Relaxed structures: Nb8Pd

One point defect at a time was put into Nb8Pd: Nb vacancy (8-fold site); N interstitial; H interstitial. The perfect cell has 27 atoms. Its lattice was held, and the atoms relaxed.

Nb8Pd (I4/mmm), relaxed in r2SCAN+rVV10:
{"group": "I4/mmm", "cell": {"a": 9.706, "c": 3.346}, "sites": [["Nb", "8h", 0.1664, 0.1664, 0.5], ["Nb", "8i", 0, 0.3304, 0], ["Pd", "2a", 0, 0, 0]]}

A neutral Nb vacancy (8-fold site) in Nb8Pd (I4/mmm), 27-atom cell, relaxed in r2SCAN:
{"group": "Fmm2", "cell": {"a": 10.07, "b": 13.764, "c": 13.764}, "sites": [["Nb", "4a", 0, 0, 0.3327], ["Nb", "8c", 0, 0.1606, 0.1659], ["Nb", "8c", 0, 0.1654, 0.8291], ["Nb", "8c", 0, 0.1695, 0.5008], ["Nb", "8d", 0.1612, 0, 0.5007], ["Nb", "8d", 0.1646, 0, 0.837], ["Nb", "16e", 0.162, 0.1583, 0.0011], ["Nb", "16e", 0.1663, 0.168, 0.6641], ["Nb", "16e", 0.1684, 0.1658, 0.3336], ["Pd", "4a", 0, 0, 0.6679], ["Pd", "8d", 0.1709, 0, 0.1687]]}

A neutral Nb vacancy (8-fold site) in Nb8Pd (I4/mmm), 27-atom cell, relaxed in PBEsol:
{"group": "Fmm2", "cell": {"a": 9.959, "b": 13.659, "c": 13.659}, "sites": [["Nb", "4a", 0, 0, 0.3327], ["Nb", "8c", 0, 0.1619, 0.1659], ["Nb", "8c", 0, 0.1654, 0.8293], ["Nb", "8c", 0, 0.169, 0.5009], ["Nb", "8d", 0.1621, 0, 0.5006], ["Nb", "8d", 0.1644, 0, 0.8365], ["Nb", "16e", 0.1624, 0.1592, 0.0014], ["Nb", "16e", 0.167, 0.1674, 0.6642], ["Nb", "16e", 0.1683, 0.1658, 0.3334], ["Pd", "4a", 0, 0, 0.668], ["Pd", "8d", 0.1684, 0, 0.1683]]}

A neutral Nb vacancy (8-fold site) in Nb8Pd (I4/mmm), 27-atom cell, relaxed in r2SCAN+rVV10:
{"group": "Fmm2", "cell": {"a": 10.039, "b": 13.726, "c": 13.726}, "sites": [["Nb", "4a", 0, 0, 0.3326], ["Nb", "8c", 0, 0.1604, 0.1659], ["Nb", "8c", 0, 0.1654, 0.8291], ["Nb", "8c", 0, 0.1694, 0.5008], ["Nb", "8d", 0.1613, 0, 0.5008], ["Nb", "8d", 0.1644, 0, 0.837], ["Nb", "16e", 0.1618, 0.1581, 0.0011], ["Nb", "16e", 0.1663, 0.1678, 0.6641], ["Nb", "16e", 0.1684, 0.1658, 0.3336], ["Pd", "4a", 0, 0, 0.6679], ["Pd", "8d", 0.1707, 0, 0.1686]]}

A neutral N interstitial in Nb8Pd (I4/mmm), 27-atom cell, relaxed in r2SCAN:
28
Lattice="-4.8665 -4.8665 -5.0348 -4.8665 4.8665 -5.0348 4.8665 -4.8665 -5.0348" pbc="T T T"
Nb -3.4 -6.066 -13.452
Nb -1.637 -4.829 -11.728
Nb -4.919 -1.686 -11.728
Nb -3.238 -6.478 -10.063
Nb -3.24 -3.217 -10.053
Nb 0.027 -3.216 -10.026
Nb 1.586 -8.11 -8.417
Nb 1.587 -5.202 -8.417
Nb -1.652 -4.877 -8.417
Nb -4.874 -1.619 -8.417
Nb -1.621 -1.56 -8.417
Nb -1.598 1.585 -8.417
Nb -3.238 -6.478 -6.771
Nb -3.24 -3.217 -6.78
Nb 0.027 -3.216 -6.807
Nb -3.228 -0.002 -6.723
Nb -6.469 3.208 -6.72
Pd -0.057 0.055 -6.536
Nb 1.639 -4.869 -5.076
Nb -1.637 -4.829 -5.106
Nb -4.919 -1.686 -5.105
Nb -1.603 -1.659 -5.079
Nb -1.724 1.682 -4.976
Nb 0.006 -3.22 -3.382
Pd -0.028 -0.004 -3.382
N -3.216 1.685 -3.382
Nb -1.724 1.682 -1.788
Pd -0.057 0.055 -0.228

A neutral N interstitial in Nb8Pd (I4/mmm), 27-atom cell, relaxed in PBEsol:
28
Lattice="-4.8293 -4.8293 -4.9797 -4.8293 4.8293 -4.9797 4.8293 -4.8293 -4.9797" pbc="T T T"
Nb -3.371 -6.012 -13.304
Nb -1.62 -4.793 -11.598
Nb -4.881 -1.676 -11.599
Nb -3.213 -6.424 -9.954
Nb -3.214 -3.194 -9.943
Nb 0.029 -3.193 -9.919
Nb 1.57 -8.055 -8.325
Nb 1.577 -5.164 -8.325
Nb -1.639 -4.842 -8.325
Nb -4.837 -1.607 -8.325
Nb -1.605 -1.545 -8.325
Nb -1.588 1.572 -8.325
Nb -3.213 -6.424 -6.695
Nb -3.214 -3.194 -6.706
Nb 0.029 -3.193 -6.73
Nb -3.205 -0.003 -6.65
Nb -6.418 3.182 -6.649
Pd -0.064 0.059 -6.462
Nb -1.62 -4.793 -5.051
Nb -4.881 -1.676 -5.051
Nb 1.625 -4.832 -5.02
Nb -1.589 -1.647 -5.021
Nb -1.71 1.665 -4.92
Nb 0.006 -3.197 -3.345
Pd -0.027 -0.003 -3.345
N -3.201 1.675 -3.345
Nb -1.71 1.665 -1.77
Pd -0.064 0.059 -0.228

A neutral N interstitial in Nb8Pd (I4/mmm), 27-atom cell, relaxed in r2SCAN+rVV10:
28
Lattice="-4.8529 -4.8529 -5.0195 -4.8529 4.8529 -5.0195 4.8529 -4.8529 -5.0195" pbc="T T T"
Nb -3.391 -6.046 -13.411
Nb -1.632 -4.816 -11.692
Nb -4.906 -1.682 -11.692
Nb -3.231 -6.459 -10.032
Nb -3.232 -3.209 -10.023
Nb 0.027 -3.206 -9.997
Nb 1.579 -8.089 -8.391
Nb 1.583 -5.189 -8.391
Nb -1.647 -4.864 -8.391
Nb -4.861 -1.615 -8.391
Nb -1.614 -1.553 -8.391
Nb -1.592 1.578 -8.391
Nb -3.231 -6.459 -6.75
Nb -3.232 -3.209 -6.76
Nb 0.027 -3.206 -6.785
Nb -3.219 -0.002 -6.702
Nb -6.45 3.2 -6.701
Pd -0.058 0.055 -6.514
Nb 1.634 -4.855 -5.061
Nb -1.632 -4.816 -5.091
Nb -4.906 -1.682 -5.09
Nb -1.598 -1.653 -5.063
Nb -1.717 1.675 -4.961
Nb 0.006 -3.211 -3.372
Pd -0.029 -0.003 -3.372
N -3.208 1.681 -3.372
Nb -1.717 1.675 -1.782
Pd -0.058 0.055 -0.23

A neutral H interstitial in Nb8Pd (I4/mmm), 27-atom cell, relaxed in r2SCAN:
{"group": "Imm2", "cell": {"a": 9.733, "b": 10.07, "c": 9.733}, "sites": [["H", "2b", 0, 0.5, 0.5866], ["Nb", "2a", 0, 0, 0.3308], ["Nb", "2a", 0, 0, 0.6703], ["Nb", "4c", 0.1662, 0.5, 0.1659], ["Nb", "4c", 0.1673, 0.5, 0.8353], ["Nb", "4c", 0.1743, 0.5, 0.4971], ["Nb", "4d", 0, 0.3288, 0.6717], ["Nb", "4d", 0, 0.3325, 0.3292], ["Nb", "8e", 0.1657, 0.1663, 0.1667], ["Nb", "8e", 0.1665, 0.1672, 0.8334], ["Nb", "8e", 0.1693, 0.166, 0.5003], ["Pd", "2a", 0, 0, 0.9993], ["Pd", "4d", 0, 0.3326, 0.0001]]}

A neutral H interstitial in Nb8Pd (I4/mmm), 27-atom cell, relaxed in PBEsol:
{"group": "Imm2", "cell": {"a": 9.659, "b": 9.959, "c": 9.659}, "sites": [["H", "2a", 0, 0, 0.5863], ["Nb", "2b", 0, 0.5, 0.3309], ["Nb", "2b", 0, 0.5, 0.6702], ["Nb", "4c", 0.166, 0, 0.1658], ["Nb", "4c", 0.1671, 0, 0.8351], ["Nb", "4c", 0.1746, 0, 0.4971], ["Nb", "4d", 0, 0.1675, 0.3296], ["Nb", "4d", 0, 0.1716, 0.6718], ["Nb", "8e", 0.1655, 0.3336, 0.1665], ["Nb", "8e", 0.1663, 0.3328, 0.8335], ["Nb", "8e", 0.1693, 0.3341, 0.5003], ["Pd", "2b", 0, 0.5, 0.9994], ["Pd", "4d", 0, 0.1673, 0.0001]]}

A neutral H interstitial in Nb8Pd (I4/mmm), 27-atom cell, relaxed in r2SCAN+rVV10:
{"group": "Imm2", "cell": {"a": 9.706, "b": 10.039, "c": 9.706}, "sites": [["H", "2b", 0, 0.5, 0.5866], ["Nb", "2a", 0, 0, 0.3308], ["Nb", "2a", 0, 0, 0.6703], ["Nb", "4c", 0.166, 0.5, 0.1657], ["Nb", "4c", 0.167, 0.5, 0.8353], ["Nb", "4c", 0.1744, 0.5, 0.4971], ["Nb", "4d", 0, 0.3287, 0.6718], ["Nb", "4d", 0, 0.3326, 0.3292], ["Nb", "8e", 0.1656, 0.1663, 0.1665], ["Nb", "8e", 0.1664, 0.1672, 0.8335], ["Nb", "8e", 0.1693, 0.1661, 0.5003], ["Pd", "2a", 0, 0, 0.9993], ["Pd", "4d", 0, 0.3325, 0.0001]]}
